Relaxed structures: Fm-3m Ag(100) on Fd-3m NdMg2(100)

9 cells of Ag(100) on 2 of NdMg2(100), with [01-1] along [001]; the film is strained by −0.1% and −0.1% in the plane and +0.1% along its normal. The learned potential PET-MAD placed the film on the substrate, for up to three pairs of terminations. DFT then relaxed up to 6 Å on each side of the interface, with the rest of the substrate held and the rest of the film rigid, and the same atoms of each slab alone.

The interface (Ag54Mg24Nd12), relaxed in r2SCAN+rVV10:
90
Lattice="6.1185 6.1185 0 -6.1185 6.1185 0 0 0 38.4" pbc="T T F"
Mg 1.835 3.052 7.155
Mg 1.835 9.171 7.155
Nd -3.032 6.111 8.165
Nd 3.087 6.111 8.165
Mg 0.002 1.533 9.092
Mg 0.003 4.58 9.093
Mg 0.002 7.652 9.092
Mg 0.003 10.699 9.093
Nd 3.023 3.06 10.176
Nd 3.023 9.179 10.176
Mg -4.587 6.118 11.302
Mg -1.525 6.117 11.301
Mg 1.531 6.118 11.302
Mg 4.593 6.117 11.301
Nd -0.003 3.058 12.419
Nd -0.003 9.176 12.419
Mg -3.059 4.589 13.485
Mg 3.059 4.589 13.485
Mg -3.059 7.648 13.485
Mg 3.059 7.648 13.485
Nd 6.094 6.12 14.683
Nd -0.067 6.12 14.78
Mg -1.503 3.077 15.66
Mg 1.483 3.056 15.675
Mg -1.504 9.161 15.661
Mg 1.482 9.181 15.675
Nd 3.119 6.118 16.385
Nd -3.146 6.115 16.555
Mg -0.131 10.786 18.05
Mg -0.134 1.459 18.055
Mg 0.214 4.565 18.188
Mg 0.216 7.684 18.189
Nd -3.061 3.346 18.657
Nd -3.061 8.912 18.66
Ag -1.792 6.128 19.273
Mg 2.732 6.13 19.427
Ag 0.476 2.404 20.713
Mg -4.15 6.127 20.667
Ag 0.478 9.85 20.713
Ag 5.005 6.126 20.828
Ag 0.484 6.13 21.061
Ag -1.584 4.162 21.215
Ag -1.585 8.096 21.214
Ag 2.625 4.178 21.286
Ag 2.629 8.08 21.285
Ag -1.429 2.032 23.107
Ag -3.659 4.122 23.075
Ag -5.597 6.13 23.094
Ag -3.659 8.137 23.075
Ag -1.43 10.227 23.105
Ag 0.507 4.128 23.167
Ag -1.582 6.13 23.192
Ag 2.602 6.129 23.23
Ag 0.507 8.13 23.167
Ag 0.519 2.062 25.196
Ag -1.55 4.082 25.172
Ag 2.572 4.07 25.183
Ag -3.592 6.129 25.19
Ag 0.509 6.13 25.213
Ag 4.622 6.13 25.199
Ag -1.55 8.178 25.172
Ag 2.572 8.189 25.183
Ag 0.519 10.197 25.195
Ag -1.525 2.051 27.245
Ag -3.564 4.091 27.245
Ag 0.515 4.091 27.245
Ag -5.604 6.13 27.245
Ag -1.525 6.13 27.245
Ag 2.554 6.13 27.245
Ag -3.564 8.17 27.245
Ag 0.515 8.17 27.245
Ag -1.525 10.209 27.245
Ag 0.512 2.05 29.294
Ag -1.528 4.089 29.294
Ag 2.551 4.089 29.294
Ag -3.567 6.129 29.294
Ag 0.512 6.129 29.294
Ag 4.591 6.129 29.294
Ag -1.528 8.168 29.294
Ag 2.551 8.168 29.294
Ag 0.512 10.208 29.294
Ag -1.528 2.051 31.304
Ag -3.568 4.091 31.304
Ag 0.511 4.091 31.304
Ag -5.607 6.13 31.304
Ag -1.528 6.13 31.304
Ag 2.551 6.13 31.304
Ag -3.568 8.17 31.304
Ag 0.511 8.17 31.304
Ag -1.528 10.209 31.304

The strained slab of Fm-3m Ag(100) alone (Ag54), relaxed in r2SCAN+rVV10:
54
Lattice="6.1185 6.1185 0 -6.1185 6.1185 0 0 0 24" pbc="T T F"
Ag 0.59 2.087 6.928
Ag -1.45 4.126 6.928
Ag 2.629 4.126 6.928
Ag -3.489 6.166 6.928
Ag 0.59 6.166 6.928
Ag 4.669 6.166 6.928
Ag -1.45 8.205 6.928
Ag 2.629 8.205 6.928
Ag 0.59 10.245 6.928
Ag -1.449 2.087 8.917
Ag -3.489 4.126 8.917
Ag 0.59 4.126 8.917
Ag -5.528 6.166 8.917
Ag -1.449 6.166 8.917
Ag 2.63 6.166 8.917
Ag -3.489 8.205 8.917
Ag 0.59 8.205 8.917
Ag -1.449 10.245 8.917
Ag 0.591 2.086 10.954
Ag -1.449 4.126 10.954
Ag 2.63 4.126 10.954
Ag -3.488 6.165 10.954
Ag 0.591 6.165 10.954
Ag 4.67 6.165 10.954
Ag -1.449 8.205 10.954
Ag 2.63 8.205 10.954
Ag 0.591 10.244 10.954
Ag -1.448 2.086 13.019
Ag -3.487 4.126 13.019
Ag 0.592 4.126 13.019
Ag -5.527 6.165 13.019
Ag -1.448 6.165 13.019
Ag 2.631 6.165 13.019
Ag -3.487 8.205 13.019
Ag 0.592 8.205 13.019
Ag -1.448 10.244 13.019
Ag 0.588 2.085 15.067
Ag -1.451 4.124 15.067
Ag 2.628 4.124 15.067
Ag -3.491 6.164 15.067
Ag 0.588 6.164 15.067
Ag 4.668 6.164 15.067
Ag -1.451 8.203 15.067
Ag 2.628 8.203 15.067
Ag 0.589 10.243 15.067
Ag -1.452 2.086 17.078
Ag -3.491 4.126 17.078
Ag 0.588 4.126 17.078
Ag -5.53 6.165 17.078
Ag -1.452 6.165 17.078
Ag 2.627 6.165 17.078
Ag -3.491 8.205 17.078
Ag 0.588 8.205 17.078
Ag -1.452 10.244 17.078

The interface (Ag54Mg24Nd12), relaxed in r2SCAN+rVV10:
90
Lattice="6.1185 6.1185 0 -6.1185 6.1185 0 0 0 38.4" pbc="T T F"
Nd -6.112 6.113 7.326
Nd 0.006 6.113 7.326
Mg -1.552 3.055 8.098
Mg 1.542 3.056 8.096
Mg -1.552 9.174 8.098
Mg 1.542 9.175 8.096
Nd -3.06 6.112 9.169
Nd 3.058 6.112 9.169
Mg 0.001 1.525 10.31
Mg 0.003 4.592 10.313
Mg 0.001 7.644 10.31
Mg 0.004 10.71 10.313
Nd -3.063 3.062 11.398
Nd 3.056 3.062 11.398
Mg -4.589 6.119 12.495
Mg -1.53 6.119 12.495
Mg 1.53 6.119 12.495
Mg 4.589 6.119 12.495
Nd 0 3.059 13.577
Nd 0 9.178 13.577
Mg -3.063 4.605 14.679
Mg 3.056 4.578 14.69
Mg 3.056 7.627 14.68
Mg -3.062 7.662 14.68
Nd -0.003 6.114 15.789
Nd -0.001 12.233 15.789
Mg -1.552 3.05 16.757
Mg 1.544 9.168 16.77
Mg 1.494 3.064 16.923
Mg -1.505 9.18 16.914
Nd -3.076 6.323 17.914
Nd 3.045 5.899 17.956
Mg -0.308 1.423 18.921
Mg 0.274 7.539 18.925
Mg -0.376 4.671 18.952
Mg 0.329 10.789 18.951
Ag -3.039 9.145 19.502
Ag -3.09 4.686 20.672
Ag 3.026 7.405 20.75
Ag 1.426 5.065 20.847
Ag -4.669 7.045 20.837
Ag -1.479 7.021 20.845
Ag 4.664 5.095 20.859
Ag -0.865 3 21.011
Ag 0.805 9.123 21.015
Ag 1.156 2.999 22.876
Ag -1.012 5.041 22.877
Ag 0.948 7.075 22.875
Ag 5.111 7.086 22.885
Ag -1.214 9.118 22.873
Ag 0.955 11.171 22.872
Ag 3.028 9.134 22.974
Ag 3.033 5.125 23.06
Ag -3.084 7 23.065
Ag -1.006 3.004 24.941
Ag 0.946 9.123 24.936
Ag -3.089 5.003 24.998
Ag 0.98 5.047 24.967
Ag -5.139 7.077 24.97
Ag -1.034 7.076 24.969
Ag 3.029 7.126 24.994
Ag -3.087 9.123 25.006
Ag -1.035 11.167 24.967
Ag 0.991 3.004 27.026
Ag -1.048 5.043 27.026
Ag 3.031 5.043 27.026
Ag -3.088 7.083 27.026
Ag 0.991 7.083 27.026
Ag 5.07 7.083 27.026
Ag -1.048 9.122 27.026
Ag 3.031 9.122 27.026
Ag 0.991 11.162 27.026
Ag -1.051 3.002 29.075
Ag -3.091 5.042 29.075
Ag 0.988 5.042 29.075
Ag -5.13 7.082 29.075
Ag -1.051 7.082 29.075
Ag 3.028 7.082 29.075
Ag -3.091 9.121 29.075
Ag 0.988 9.121 29.075
Ag -1.051 11.161 29.075
Ag 0.988 3.004 31.085
Ag -1.052 5.043 31.085
Ag 3.027 5.043 31.085
Ag -3.091 7.083 31.085
Ag 0.988 7.083 31.085
Ag 5.067 7.083 31.085
Ag -1.052 9.122 31.085
Ag 3.027 9.122 31.085
Ag 0.988 11.162 31.085

The interface (Ag54Mg24Nd12), relaxed in r2SCAN+rVV10:
90
Lattice="6.1185 6.1185 0 -6.1185 6.1185 0 0 0 38.4" pbc="T T F"
Mg -1.541 3.06 7.395
Mg 1.532 3.057 7.396
Mg -1.541 9.178 7.395
Mg 1.532 9.175 7.396
Nd -3.069 6.113 8.434
Nd 3.049 6.113 8.434
Mg -0.006 1.512 9.477
Mg -0.002 4.606 9.477
Mg -0.006 7.631 9.477
Mg -0.002 10.725 9.477
Nd 3.053 3.063 10.448
Nd 3.053 9.181 10.448
Mg -4.587 6.12 11.65
Mg 1.532 6.121 11.65
Mg -1.533 6.116 11.655
Mg 4.586 6.116 11.655
Nd 0 3.059 12.758
Nd 0 9.178 12.758
Mg -3.059 4.589 13.839
Mg 3.059 4.589 13.839
Mg -3.059 7.648 13.839
Mg 3.059 7.648 13.839
Nd -6.089 6.123 14.858
Nd -0.024 6.122 14.89
Mg -1.479 3.068 15.916
Mg 1.494 3.06 15.932
Mg -1.479 9.172 15.915
Mg 1.495 9.181 15.933
Nd 2.973 6.117 17.134
Nd -3.003 6.118 17.486
Mg 0.026 1.446 18.176
Mg 0.027 10.797 18.175
Mg -0.022 4.532 18.354
Mg -0.021 7.712 18.352
Nd 3.109 3.242 18.723
Nd 3.111 9.001 18.724
Ag 4.13 6.126 20.215
Ag -4.778 6.127 20.379
Ag -0.733 6.125 20.534
Ag -0.34 2.481 20.674
Ag -0.344 9.774 20.677
Ag 1.584 4.62 20.823
Ag 1.579 7.638 20.827
Ag -2.666 4.348 21.078
Ag -2.664 7.906 21.081
Ag 3.659 4.123 22.693
Ag 5.662 6.128 22.676
Ag 3.66 8.133 22.69
Ag 1.446 2.121 22.853
Ag -0.491 4.221 22.887
Ag -0.492 8.033 22.889
Ag 1.446 10.134 22.853
Ag -2.649 6.127 23.104
Ag 1.612 6.127 23.078
Ag -0.526 2.072 24.875
Ag -2.569 4.044 24.924
Ag 1.552 4.08 24.946
Ag -4.684 6.128 24.928
Ag 3.662 6.128 24.9
Ag -2.569 8.211 24.925
Ag 1.552 8.175 24.947
Ag -0.526 10.183 24.875
Ag -0.523 6.127 24.989
Ag 1.525 2.049 26.979
Ag -0.515 4.088 26.979
Ag 3.564 4.088 26.979
Ag -2.554 6.128 26.979
Ag 1.525 6.128 26.979
Ag 5.604 6.128 26.979
Ag -0.515 8.167 26.979
Ag 3.564 8.167 26.979
Ag 1.525 10.207 26.979
Ag -0.518 2.047 29.027
Ag -2.557 4.087 29.027
Ag 1.522 4.087 29.027
Ag -4.597 6.126 29.027
Ag -0.518 6.126 29.027
Ag 3.561 6.126 29.027
Ag -2.557 8.166 29.027
Ag 1.522 8.166 29.027
Ag -0.518 10.205 29.027
Ag 1.521 2.049 31.038
Ag -0.518 4.088 31.038
Ag 3.561 4.088 31.038
Ag -2.558 6.128 31.038
Ag 1.521 6.128 31.038
Ag 5.6 6.128 31.038
Ag -0.518 8.167 31.038
Ag 3.561 8.167 31.038
Ag 1.521 10.207 31.038
